Relaxed crystal structures

Co8PdS8 (Fm-3m), relaxed in r2SCAN:
{"group": "Fm-3m", "cell": {"a": 9.941}, "sites": [["Co", "32f", 0.3737, 0.3737, 0.3737], ["Pd", "4a", 0, 0, 0], ["S", "8c", 0.25, 0.25, 0.25], ["S", "24e", 0.249, 0, 0]]}

Co2AsS3 (P21), relaxed in r2SCAN:
{"group": "P2_1", "cell": {"a": 5.481, "b": 5.553, "c": 5.605, "beta": 89.52}, "sites": [["Co", "2a", -0.007, 0, 0.7515], ["Co", "2a", 0.5006, 0.0066, 0.2424], ["As", "2a", 0.6171, 0.6223, 0.3703], ["S", "2a", 0.386, 0.3853, 0.1311], ["S", "2a", 0.1164, 0.6135, 0.6445], ["S", "2a", 0.8836, 0.391, 0.858]]}

LiCo3S8 (R-3), relaxed in r2SCAN:
{"group": "R-3", "cell": {"a": 7.965, "c": 9.539}, "sites": [["Li", "3a", 0, 0, 0], ["Co", "9e", 0.5, 0, 0], ["S", "6c", 0, 0, 0.3904], ["S", "18f", 0.2509, 0.9778, 0.864]]}

PdV2S4 (P-1), relaxed in r2SCAN:
{"group": "P-1", "cell": {"a": 3.483, "b": 5.991, "c": 6.564, "alpha": 63.56, "beta": 81.32, "gamma": 86.35}, "sites": [["Pd", "1a", 0, 0, 0], ["V", "2i", 0.2541, 0.2221, 0.4888], ["S", "2i", 0.1796, 0.7965, 0.7579], ["S", "2i", 0.3014, 0.6858, 0.2996]]}

PdV2S4 (I-4m2), relaxed in r2SCAN:
{"group": "I-4m2", "cell": {"a": 7.445, "c": 8.627}, "sites": [["Pd", "2a", 0, 0, 0], ["Pd", "2c", 0, 0.5, 0.25], ["V", "8i", 0.2449, 0, 0.3866], ["S", "8i", 0.2069, 0, 0.6548], ["S", "8i", 0.2924, 0, 0.104]]}

PdV4S8 (I-4m2), relaxed in r2SCAN:
{"group": "I-4m2", "cell": {"a": 7.14, "c": 9.011}, "sites": [["Pd", "2a", 0, 0, 0], ["V", "8i", 0.2199, 0, 0.3838], ["S", "8i", 0.2381, 0, 0.6403], ["S", "8i", 0.291, 0, 0.1154]]}
